Relaxed structures from a DFT study of Ni on Ga's site at the threading mixed (a+c) dislocation in GaN (P63mc)

They can include metastable forms and reference structures, such as a clean host or a free molecule. Learned potentials proposed many of the starting structures, and made any amorphous part.

The defect in the dipole's cell (Ga335N336Ni, charge -2, net moment 1 μB), relaxed in r2SCAN:
672
Lattice="19.2073 -19.3712 2.4399 18.9034 19.3712 -3.2153 0 0 10.3674" pbc="T T T"
N 16.96 11.988 -1.867
N 21.713 9.215 -1.768
N 20.172 11.983 -1.756
N 23.339 11.995 -1.789
N 15.488 14.832 -1.822
N 18.73 14.765 -1.664
N 21.922 14.762 -1.637
Ga 28.073 7.421 -1.493
Ga 13.681 10.166 -1.544
N 17.464 17.566 -1.461
Ga 15.298 7.291 -1.374
Ga 26.461 10.153 -1.366
N 20.631 17.535 -1.439
Ga 16.896 10.118 -1.271
Ga 15.342 12.949 -1.32
Ga 24.931 7.419 -1.189
Ga 23.307 10.156 -1.173
Ga 24.941 12.912 -1.182
Ga 26.658 4.708 -1.111
Ga 18.553 7.351 -1.131
Ga 21.767 7.388 -1.075
Ga 20.118 10.133 -1.143
Ga 18.573 12.899 -1.13
Ga 21.775 12.907 -1.088
Ga 17.144 15.698 -1.016
Ga 20.347 4.614 -0.899
Ga 23.529 4.648 -0.924
Ga 20.353 15.672 -0.944
Ga 28.618 2.086 -0.77
Ga 35.303 0.979 -0.665
Ga 25.473 1.922 -0.679
Ga 19.075 18.451 -0.729
Ga 32.122 1.334 -0.619
Ga 19.152 1.824 -0.607
Ga 22.315 1.868 -0.616
N 32.62 4.863 -0.543
Ga 21.073 -0.925 -0.278
Ga 24.233 -0.883 -0.304
Ga 27.374 -0.784 -0.348
N 7.073 4.638 -0.278
Ga 34.109 3.802 -0.184
Ga 12.852 0.536 -0.114
N 10.347 4.571 -0.106
N 8.857 7.39 -0.054
Ga 26.272 -3.619 0.046
Ga 9.879 0.839 0.036
Ga 3.556 0.919 0.044
Ga 6.725 0.911 0.039
N 31.385 -4.399 0.146
N 10.522 10.192 0.113
N 12.116 7.317 0.229
Ga 16.802 -3.798 0.325
Ga 5.434 3.694 0.261
Ga 8.647 3.663 0.335
N 29.513 4.812 0.322
Ga 28.054 -6.333 0.382
Ga 29.676 -3.384 0.373
N 13.71 4.407 0.41
N 27.978 7.486 0.442
N 13.723 10.169 0.429
Ga 7.203 6.467 0.458
Ga 11.922 3.574 0.564
Ni 31.29 4.182 0.619
Ga 10.424 6.411 0.647
N 15.329 7.278 0.599
N 26.403 10.192 0.577
N 15.374 12.959 0.647
Ga 31.288 -6.289 0.743
N 12.203 -4.77 0.725
N 16.917 10.119 0.695
Ga 15.401 -6.589 0.831
N 26.583 4.687 0.827
N 18.567 7.329 0.832
N 24.895 7.42 0.756
N 20.116 10.134 0.814
N 23.279 10.169 0.777
N 18.572 12.914 0.83
N 24.893 12.95 0.767
N 10.642 -7.434 0.883
N 17.133 4.504 0.941
Ga 29.616 6.577 0.881
N 21.763 7.375 0.879
Ga 12.081 9.202 0.875
N 21.75 12.928 0.866
N 17.126 15.721 0.947
N 33.52 -1.668 0.969
N 23.525 4.621 1.027
Ga 13.671 6.287 1.025
N 20.321 15.702 1.013
N 20.366 4.581 1.061
Ga 28.02 9.273 1.063
Ga 13.688 12.056 1.075
N 7.552 -7.389 1.239
Ga 13.848 -4.071 1.185
Ga 33.111 -3.536 1.212
N 30.45 -1.339 1.159
N 28.69 1.987 1.175
Ga 15.275 9.174 1.195
N 19.037 18.491 1.226
Ga 12.276 -6.588 1.332
N 9.225 -4.663 1.269
N 35.339 1.02 1.294
N 32.158 1.225 1.329
N 22.344 1.832 1.342
N 25.516 1.865 1.28
Ga 26.518 6.528 1.32
Ga 24.884 9.248 1.348
Ga 16.929 11.983 1.35
N 16.018 1.634 1.368
N 19.177 1.779 1.352
Ga 28.227 3.848 1.396
Ga 16.954 6.401 1.414
Ga 18.511 9.2 1.41
Ga 23.34 11.993 1.444
Ga 15.426 14.802 1.382
Ga 10.695 -9.246 1.498
N 6.159 -4.607 1.497
Ga 23.381 6.477 1.529
Ga 21.72 9.225 1.461
Ga 20.155 11.978 1.47
N 11.205 -1.985 1.57
N 27.425 -0.876 1.62
Ga 15.621 3.505 1.607
Ga 20.196 6.451 1.559
Ga 18.691 14.747 1.556
Ga 21.897 14.748 1.592
N 8.057 -1.849 1.686
N 14.774 -1.358 1.717
N 17.915 -1.057 1.737
N 21.096 -0.966 1.679
N 24.263 -0.929 1.652
Ga 35.132 -0.864 1.711
Ga 25.154 3.728 1.696
Ga 9.165 -6.507 1.781
N 4.894 -1.832 1.758
Ga 32.037 -0.661 1.837
N 12.835 0.566 1.815
Ga 18.821 3.652 1.759
Ga 22.009 3.697 1.783
N 34.098 3.837 1.76
Ga 17.413 17.535 1.761
Ga 20.591 17.513 1.787
Ga 10.831 -3.824 1.851
N 19.885 -3.749 2.033
N 23.048 -3.714 1.963
N 26.268 -3.688 2.014
N 3.586 0.943 2
N 6.751 0.94 1.994
N 9.894 0.881 1.988
Ga 27.212 1.026 1.995
N 23.063 -14.727 2.118
Ga 7.765 -3.709 2.136
Ga 17.681 0.829 2.12
Ga 20.823 0.91 2.095
Ga 23.997 0.95 2.061
Ga 30.493 1.985 2.074
Ga 33.799 1.978 2.07
N 19.895 -14.722 2.173
N 21.627 -6.487 2.2
N 24.821 -6.462 2.192
N 5.46 3.719 2.22
N 16.782 -14.661 2.344
N 21.624 -11.981 2.265
N 24.821 -11.973 2.256
N 23.268 -9.226 2.268
N 26.482 -9.212 2.333
N 28.051 -6.444 2.347
N 16.779 -3.877 2.262
Ga 4.627 -3.692 2.253
N 29.556 -3.715 2.327
Ga 14.657 0.577 2.263
N 8.678 3.697 2.298
N 18.466 -11.967 2.412
N 20.091 -9.245 2.357
N 18.478 -6.532 2.376
Ga 22.739 -1.84 2.402
Ga 25.914 -1.794 2.388
Ga 29.066 -1.759 2.39
Ga 12.889 -1.413 2.417
Ga 9.706 -1.005 2.39
N 7.227 6.486 2.419
Ga 19.588 -18.451 2.505
Ga 16.403 -2.032 2.543
Ga 19.571 -1.883 2.454
Ga 3.34 -0.924 2.482
Ga 6.516 -0.931 2.451
N 11.953 3.593 2.521
N 30.933 3.786 2.52
N 16.938 -9.243 2.608
N 10.46 6.428 2.614
Ga 21.461 -15.685 2.712
N 15.325 -11.91 2.718
N 31.344 -6.323 2.717
Ga 21.506 -4.621 2.703
Ga 24.69 -4.581 2.689
Ga 11.562 1.696 2.721
Ga 2.026 1.846 2.719
Ga 5.201 1.849 2.708
Ga 8.379 1.816 2.727
Ga 32.564 4.681 2.716
Ga 18.316 -15.677 2.809
Ga 23.212 -12.91 2.85
N 15.341 -6.548 2.77
Ga 27.932 -4.555 2.845
N 29.523 6.569 2.829
N 12.115 9.194 2.849
Ga 20.046 -12.922 2.925
Ga 21.692 -10.155 2.937
Ga 24.869 -10.131 2.92
Ga 23.242 -7.37 2.856
Ga 26.441 -7.343 2.921
Ga 18.398 -4.681 2.866
Ga 7.09 4.613 2.944
Ga 28.082 -10.117 3.048
N 13.782 -9.223 2.998
Ga 20.091 -7.411 2.954
N 13.728 -3.77 3.001
N 13.733 6.297 3.003
N 27.962 9.258 3.006
Ga 16.907 -12.89 3.136
Ga 18.543 -10.166 3.106
Ga 10.353 4.53 3.106
N 13.718 12.059 3.051
N 12.185 -11.865 3.176
Ga 16.969 -7.436 3.232
Ga 29.681 -7.282 3.156
N 33.093 -3.55 3.173
Ga 8.846 7.38 3.162
N 15.307 9.168 3.167
N 12.213 -6.516 3.272
Ga 15.32 -4.714 3.331
Ga 31.299 -4.418 3.329
N 28.054 3.728 3.348
N 26.444 6.492 3.27
N 24.849 9.237 3.295
Ga 10.488 10.197 3.325
N 16.955 11.991 3.317
Ga 15.405 -10.142 3.427
N 10.629 -9.19 3.438
N 16.979 6.378 3.381
Ga 12.077 7.3 3.438
N 18.525 9.194 3.371
N 21.71 9.217 3.415
N 20.17 11.984 3.428
N 23.336 11.998 3.394
N 15.477 14.836 3.357
Ga 13.792 -12.831 3.543
N 15.542 3.521 3.541
Ga 29.637 4.774 3.512
N 20.18 6.427 3.517
N 23.336 6.45 3.481
N 18.725 14.766 3.519
N 21.919 14.764 3.547
N 25.055 3.678 3.642
Ga 13.677 10.167 3.639
Ga 13.838 -7.441 3.665
N 9.101 -6.455 3.724
N 35.096 -0.821 3.666
N 18.769 3.621 3.717
N 21.943 3.655 3.737
Ga 13.758 4.421 3.651
Ga 28.04 7.459 3.687
N 20.626 17.535 3.744
N 17.45 17.567 3.72
N 10.735 -3.734 3.788
N 32.046 -0.594 3.773
Ga 15.296 7.292 3.81
Ga 26.451 10.167 3.818
Ga 12.26 -10.105 3.856
N 27.076 0.968 3.947
N 30.271 1.341 3.916
Ga 16.893 10.12 3.912
Ga 15.337 12.95 3.863
Ga 12.351 -4.724 3.971
N 20.757 0.86 4.048
N 23.907 0.893 4.016
N 33.82 2.075 4.02
Ga 24.918 7.424 3.992
Ga 20.116 10.134 4.04
Ga 23.302 10.159 4.01
Ga 24.937 12.918 4.002
Ga 10.706 -7.412 4.127
N 7.698 -3.657 4.082
N 17.627 0.79 4.069
Ga 26.611 4.714 4.074
Ga 18.55 7.352 4.052
Ga 21.762 7.389 4.108
Ga 18.571 12.9 4.053
Ga 21.773 12.908 4.096
N 4.577 -3.652 4.205
Ga 33.44 -1.739 4.175
N 14.619 0.552 4.197
Ga 17.088 4.557 4.154
Ga 17.142 15.698 4.169
Ga 20.351 15.672 4.24
N 25.826 -1.858 4.341
N 28.951 -1.776 4.319
N 9.647 -0.952 4.35
Ga 20.34 4.614 4.284
Ga 23.511 4.648 4.26
N 19.512 -1.937 4.408
N 22.67 -1.894 4.356
N 12.83 -1.328 4.353
N 3.293 -0.883 4.437
N 6.461 -0.884 4.407
Ga 28.584 2.09 4.389
N 19.618 -18.421 4.462
Ga 7.575 -7.385 4.479
Ga 9.253 -4.689 4.512
N 16.396 -2.11 4.494
Ga 35.311 0.974 4.522
Ga 32.188 1.236 4.53
Ga 25.465 1.914 4.498
Ga 19.07 18.452 4.454
Ga 15.993 1.712 4.59
Ga 19.15 1.823 4.576
Ga 22.311 1.866 4.567
N 21.482 -15.661 4.666
N 21.452 -4.663 4.656
Ga 6.149 -4.622 4.732
N 24.65 -4.62 4.651
Ga 30.294 -0.509 4.656
N 11.499 1.779 4.68
N 1.989 1.887 4.674
N 5.162 1.89 4.663
N 8.342 1.864 4.685
N 32.541 4.8 4.71
N 18.324 -15.644 4.76
N 23.226 -12.892 4.805
N 23.222 -7.387 4.812
N 18.321 -4.736 4.811
N 27.909 -4.565 4.812
Ga 11.151 -2.071 4.803
Ga 27.347 -0.797 4.84
N 20.047 -12.903 4.876
N 21.681 -10.151 4.889
N 24.878 -10.125 4.879
N 20.049 -7.429 4.902
N 26.447 -7.349 4.888
Ga 8.023 -1.883 4.912
Ga 21.07 -0.926 4.906
Ga 24.229 -0.889 4.878
N 7.073 4.64 4.906
N 28.106 -10.117 5.015
Ga 4.86 -1.853 4.985
Ga 14.742 -1.281 4.955
Ga 17.894 -0.996 4.959
Ga 34.126 3.788 4.98
N 16.894 -12.867 5.082
N 18.514 -10.163 5.052
N 29.711 -7.294 5.134
Ga 12.851 0.537 5.069
N 10.347 4.573 5.077
N 8.857 7.396 5.13
Ga 18.064 -17.508 5.213
N 16.905 -7.462 5.175
Ga 23.023 -3.678 5.191
Ga 26.224 -3.629 5.24
Ga 9.879 0.84 5.219
Ga 3.555 0.92 5.227
Ga 6.725 0.912 5.223
Ga 23.09 -14.754 5.347
N 15.207 -4.805 5.268
N 31.324 -4.406 5.296
Ga 19.872 -3.71 5.266
N 10.523 10.206 5.297
Ga 19.927 -14.76 5.407
N 15.357 -10.147 5.369
Ga 21.628 -6.463 5.432
Ga 24.806 -6.43 5.418
Ga 29.502 -3.574 5.437
Ga 5.433 3.696 5.445
N 29.525 4.822 5.445
N 12.116 7.322 5.412
N 13.751 -12.814 5.497
Ga 21.648 -11.994 5.497
Ga 24.83 -11.979 5.482
Ga 23.273 -9.216 5.498
Ga 16.8 -3.798 5.509
Ga 8.646 3.664 5.518
Ga 16.807 -14.722 5.577
Ga 18.505 -11.997 5.648
Ga 20.114 -9.243 5.593
Ga 26.472 -9.192 5.558
N 13.767 -7.469 5.606
Ga 18.5 -6.509 5.617
Ga 28.022 -6.378 5.583
N 13.707 4.409 5.593
Ga 7.204 6.47 5.643
N 27.979 7.48 5.629
N 13.721 10.177 5.612
Ga 11.921 3.576 5.748
N 12.197 -10.117 5.796
Ga 16.98 -9.267 5.849
Ga 31.176 4.089 5.82
Ga 10.424 6.414 5.831
N 15.328 7.28 5.783
N 26.405 10.189 5.763
N 15.376 12.965 5.83
Ga 31.278 -6.284 5.918
N 12.203 -4.766 5.91
N 24.893 7.422 5.939
N 16.917 10.12 5.878
Ga 15.384 -11.974 5.955
Ga 15.4 -6.587 6.014
N 26.598 4.695 6.016
N 18.566 7.33 6.016
N 20.116 10.135 5.998
N 23.279 10.169 5.961
N 18.573 12.914 6.014
N 21.75 12.928 6.05
N 24.894 12.949 5.951
N 10.64 -7.426 6.067
N 33.478 -1.667 6.138
N 17.133 4.505 6.124
Ga 29.609 6.605 6.082
N 21.761 7.377 6.063
Ga 12.08 9.208 6.06
N 17.133 15.724 6.13
Ga 13.841 -9.269 6.241
N 20.366 4.583 6.245
N 23.525 4.627 6.21
Ga 13.67 6.289 6.208
N 20.324 15.702 6.197
N 28.645 2.021 6.331
Ga 28.021 9.275 6.252
Ga 13.693 12.062 6.26
Ga 12.259 -11.926 6.417
N 7.547 -7.379 6.423
Ga 13.848 -4.067 6.371
Ga 33.11 -3.54 6.403
Ga 15.275 9.176 6.379
N 19.045 18.491 6.408
Ga 12.276 -6.584 6.515
N 9.224 -4.66 6.453
N 35.346 1.025 6.48
N 32.239 1.321 6.459
N 19.174 1.78 6.535
N 22.337 1.835 6.524
N 25.495 1.882 6.456
Ga 26.511 6.534 6.512
Ga 24.883 9.249 6.533
Ga 16.93 11.984 6.534
N 30.292 -0.526 6.568
N 16.017 1.633 6.552
Ga 28.224 3.857 6.617
Ga 16.953 6.402 6.598
Ga 18.51 9.201 6.593
Ga 21.719 9.226 6.646
Ga 23.34 11.993 6.628
Ga 15.441 14.806 6.575
Ga 10.69 -9.237 6.68
N 6.157 -4.603 6.681
Ga 20.195 6.452 6.743
Ga 23.379 6.482 6.715
Ga 20.155 11.978 6.654
Ga 18.696 14.747 6.741
N 11.204 -1.983 6.754
N 24.248 -0.922 6.833
N 27.352 -0.829 6.771
Ga 15.623 3.504 6.793
Ga 21.899 14.747 6.776
N 4.892 -1.83 6.941
N 8.056 -1.847 6.87
N 14.772 -1.36 6.901
N 17.913 -1.058 6.921
N 21.09 -0.965 6.863
Ga 35.126 -0.858 6.894
Ga 18.821 3.652 6.943
Ga 25.152 3.739 6.88
N 34.142 3.858 6.915
Ga 17.424 17.538 6.948
Ga 9.163 -6.502 6.965
Ga 10.83 -3.822 7.035
Ga 32.108 -0.582 7.026
N 12.835 0.567 6.999
Ga 22.009 3.7 6.968
Ga 20.596 17.514 6.971
N 23.047 -3.711 7.149
N 18.032 -17.46 7.168
N 19.884 -3.75 7.218
N 26.265 -3.662 7.202
N 3.586 0.943 7.183
N 6.751 0.94 7.178
N 9.894 0.882 7.171
Ga 23.985 0.956 7.244
Ga 27.171 1.055 7.179
Ga 30.374 1.508 7.185
N 23.062 -14.725 7.302
Ga 7.763 -3.707 7.32
Ga 17.68 0.828 7.303
Ga 20.819 0.911 7.278
Ga 33.823 2.017 7.277
N 19.89 -14.722 7.357
N 21.625 -11.979 7.448
N 24.824 -11.967 7.441
N 21.629 -6.486 7.384
N 24.825 -6.453 7.376
N 16.778 -3.88 7.446
Ga 4.624 -3.69 7.437
N 29.549 -3.562 7.376
Ga 14.657 0.577 7.447
N 5.462 3.72 7.403
N 16.768 -14.657 7.519
N 20.092 -9.245 7.541
N 23.27 -9.222 7.453
N 26.489 -9.192 7.521
N 28.067 -6.384 7.548
Ga 29.033 -1.639 7.473
N 8.678 3.698 7.481
N 18.467 -11.968 7.594
N 18.478 -6.534 7.56
Ga 19.569 -1.883 7.638
Ga 22.733 -1.837 7.586
Ga 25.899 -1.776 7.585
Ga 12.887 -1.409 7.6
Ga 9.705 -1.004 7.574
Ga 6.515 -0.93 7.635
N 31.075 3.714 7.632
N 7.229 6.488 7.603
Ga 19.588 -18.451 7.689
Ga 16.401 -2.034 7.727
Ga 3.337 -0.923 7.666
N 11.953 3.593 7.705
N 16.937 -9.249 7.791
N 10.46 6.429 7.798
Ga 21.459 -15.684 7.895
N 15.334 -11.922 7.897
N 31.343 -6.292 7.9
Ga 21.508 -4.621 7.888
Ga 24.697 -4.572 7.877
Ga 11.562 1.697 7.905
Ga 2.029 1.847 7.903
Ga 8.379 1.817 7.911
Ga 5.202 1.85 7.891
Ga 18.311 -15.676 7.99
Ga 23.214 -12.907 8.034
Ga 23.247 -7.366 8.04
N 15.341 -6.553 7.953
Ga 18.398 -4.682 8.05
Ga 27.981 -4.461 8.047
Ga 32.677 4.693 7.959
N 29.562 6.495 8.018
N 12.117 9.195 8.033
Ga 20.049 -12.921 8.109
Ga 21.694 -10.153 8.121
Ga 24.875 -10.121 8.104
Ga 20.093 -7.411 8.138
Ga 26.454 -7.314 8.11
Ga 7.091 4.614 8.127
Ga 28.085 -10.109 8.233
N 13.784 -9.231 8.182
N 13.729 -3.773 8.188
N 13.735 6.296 8.187
N 27.975 9.232 8.191
N 13.727 12.056 8.233
Ga 16.92 -12.892 8.327
Ga 18.545 -10.167 8.289
Ga 29.685 -7.265 8.343
Ga 10.354 4.531 8.29
Ga 8.847 7.383 8.346
N 12.184 -11.878 8.358
Ga 16.969 -7.439 8.415
N 33.115 -3.534 8.359
N 15.31 9.167 8.351
N 12.214 -6.521 8.455
Ga 15.321 -4.718 8.515
Ga 31.355 -4.406 8.545
N 28.129 3.737 8.543
N 26.457 6.486 8.454
N 24.855 9.232 8.479
Ga 10.491 10.202 8.509
Ga 15.408 -10.145 8.613
N 10.632 -9.196 8.621
N 16.981 6.378 8.564
Ga 12.078 7.3 8.622
N 18.527 9.193 8.555
Ga 13.817 -12.8 8.709
N 15.544 3.52 8.725
N 20.184 6.427 8.701
N 23.344 6.451 8.666
Ga 13.839 -7.445 8.848
N 35.117 -0.815 8.843
N 25.082 3.687 8.823
Ga 13.76 4.421 8.835
Ga 29.787 4.681 8.793
N 9.103 -6.457 8.908
N 32.105 -0.546 8.944
N 18.773 3.622 8.901
N 21.954 3.658 8.921
Ga 12.263 -10.109 9.042
N 10.736 -3.736 8.971
N 27.082 0.997 9.139
N 30.263 1.301 9.112
Ga 12.351 -4.727 9.155
N 20.76 0.863 9.232
N 23.912 0.902 9.2
N 33.809 2.084 9.23
Ga 10.708 -7.416 9.311
N 7.7 -3.658 9.266
N 17.628 0.79 9.253
Ga 17.092 4.557 9.338
N 4.578 -3.653 9.389
N 28.896 -1.715 9.367
Ga 33.465 -1.703 9.387
N 14.62 0.552 9.38
N 22.674 -1.889 9.54
N 25.832 -1.837 9.539
N 12.831 -1.328 9.536
N 9.648 -0.953 9.534
N 19.621 -18.421 9.645
N 19.515 -1.936 9.592
N 3.296 -0.884 9.62
N 6.462 -0.885 9.591
Ga 7.577 -7.386 9.664
Ga 9.254 -4.69 9.696
N 16.397 -2.11 9.678
N 21.487 -15.66 9.849
N 21.461 -4.659 9.841
N 24.674 -4.608 9.837
Ga 30.333 -0.586 9.778
Ga 15.994 1.711 9.774
N 5.163 1.889 9.847
N 18.336 -15.643 9.939
Ga 6.15 -4.622 9.916
N 11.5 1.778 9.863
N 1.989 1.886 9.858
N 8.342 1.863 9.868
N 23.229 -12.889 9.989
N 23.231 -7.38 9.996
N 18.325 -4.735 9.995
N 28.009 -4.488 10.018
Ga 11.152 -2.072 9.986
N 20.051 -12.9 10.059
N 21.685 -10.148 10.072
N 24.885 -10.117 10.062
N 20.053 -7.426 10.086
N 26.467 -7.326 10.071
Ga 8.025 -1.884 10.096
Ga 14.743 -1.281 10.139
Ga 17.895 -0.996 10.142
N 18.518 -10.159 10.235
N 28.11 -10.112 10.199
Ga 4.862 -1.854 10.169
N 16.902 -12.859 10.269
N 29.727 -7.287 10.315
Ga 18.071 -17.506 10.398
N 16.907 -7.463 10.358
Ga 19.877 -3.71 10.449
Ga 23.037 -3.674 10.373
Ga 23.093 -14.752 10.53
N 15.209 -4.807 10.452
Ga 19.936 -14.758 10.591
N 13.755 -12.818 10.634
N 15.359 -10.149 10.552
Ga 21.633 -6.46 10.615
Ga 24.817 -6.421 10.601
Ga 21.651 -11.991 10.681
Ga 24.833 -11.974 10.665
Ga 23.277 -9.211 10.681
Ga 26.48 -9.178 10.739
Ga 16.834 -14.712 10.769
Ga 18.511 -11.991 10.835
Ga 20.117 -9.24 10.777
N 13.768 -7.473 10.789
Ga 18.502 -6.509 10.8
N 12.201 -10.132 10.98
Ga 16.982 -9.267 11.034
Ga 15.38 -11.975 11.146
Ga 13.841 -9.273 11.426
Ga 12.275 -11.945 11.607
N 18.033 -17.46 12.352
